Relaxed structures from a DFT study of the aqueous cleavage of the Si-O bond of Si(OH)3-OTi(OH)3 (a cluster model of a silicate of Ti) by F⁻; 3 further explicit waters

They can include metastable forms and fragments. Learned potentials proposed many of the starting structures.

The reactants' complex (1 F, 12 H, 10 O, 1 Si and 1 Ti atoms, charge -1, singlet), relaxed in B3LYP-D4 in a continuum of water:
25
pbc="F F F"
O 0.699 1.78 -1.177
Ti -0.454 1.88 0.233
O -1.988 1.078 -0.204
O -0.717 3.652 0.652
O 0.238 0.943 1.643
Si 0.522 -0.467 2.417
O -0.76 -1.462 2.278
O 0.683 -0.262 4.039
O 1.921 -1.104 1.855
F -2.009 -1.436 0.038
O -0.196 -1.868 -1.742
O -0.097 0.36 -3.331
O 2.132 -0.704 -0.792
H 0.399 1.342 -2.022
H -2.068 0.066 -0.131
H -1.423 3.943 1.251
H -1.259 -1.477 1.408
H 1.496 0.15 4.364
H 2.072 -0.99 0.875
H -0.919 -1.766 -1.056
H -0.276 -2.765 -2.096
H -0.987 0.596 -3.636
H -0.209 -0.494 -2.844
H 1.831 0.223 -0.879
H 1.368 -1.219 -1.143

The products' complex (1 F, 12 H, 10 O, 1 Si and 1 Ti atoms, charge -1, singlet), relaxed in B3LYP-D4 in a continuum of water:
25
pbc="F F F"
O 0.899 2.217 0.882
Ti -0.378 2.131 -0.517
O -2.033 1.546 0.172
O -0.552 3.771 -1.359
O 0.187 0.911 -1.555
Si 2.102 -1.233 0.656
O 1.362 -0.234 1.708
O 2.226 -0.58 -0.822
O 1.437 -2.71 0.712
F 3.623 -1.482 1.136
O -1.156 -2.677 0.166
O -1.487 -0.557 1.904
O -1.161 -1.335 -2.241
H 0.806 2.899 1.566
H -2.599 2.199 0.614
H -0.335 3.93 -2.29
H 1.258 0.734 1.455
H 1.469 -0.002 -1.142
H 0.456 -2.769 0.499
H -1.405 -1.957 0.796
H -1.19 -2.243 -0.722
H -1.742 0.189 1.31
H -0.515 -0.464 1.985
H -0.672 -0.499 -2.021
H -0.602 -1.785 -2.893

An intermediate (1 F, 12 H, 10 O, 1 Si and 1 Ti atoms, charge -1, singlet), relaxed in B3LYP-D4 in a continuum of water:
25
pbc="F F F"
O -1.793 1.946 -1.484
Ti -0.48 1.867 -0.192
O -1.141 2.487 1.412
O 0.957 2.896 -0.708
O 0.033 0.206 -0.003
Si 0.54 -1.431 0.188
O 2.107 -1.026 -0.293
O 0.122 -1.397 1.824
O -0.59 -1.941 -0.958
F 1.059 -3.095 0.381
O -1.079 0.516 3.327
O -2.444 -0.566 -2.388
O 3.2 1.343 -1.043
H -1.785 -1.082 -1.855
H -1.17 1.837 2.16
H 1.81 2.416 -0.868
H 2.719 -1.776 -0.298
H 0.294 -2.228 2.288
H -0.58 -2.896 -1.117
H -0.661 -0.197 2.779
H -1.964 0.182 3.54
H -2.102 1.083 -1.857
H -3.309 -0.86 -2.067
H 2.806 0.468 -0.793
H 3.449 1.249 -1.975

A reactant or product on its own (6 H, 7 O, 1 Si and 1 Ti atoms, singlet), relaxed in B3LYP-D4 in a continuum of water:
15
pbc="F F F"
O 0.521 -0.227 -2.953
Si -0.075 0.52 -1.628
O 0.066 2.094 -2.047
O -1.636 0.092 -1.358
O 0.772 0.167 -0.277
Ti 0.505 -0.461 1.419
O 1.384 -2.027 1.698
O -1.304 -0.715 1.428
O 1.057 0.7 2.686
H 0.491 -1.194 -2.992
H -0.253 2.767 -1.428
H -1.828 -0.224 -0.451
H 1.195 -2.852 1.221
H -1.922 -0.311 2.059
H 1.029 1.67 2.623
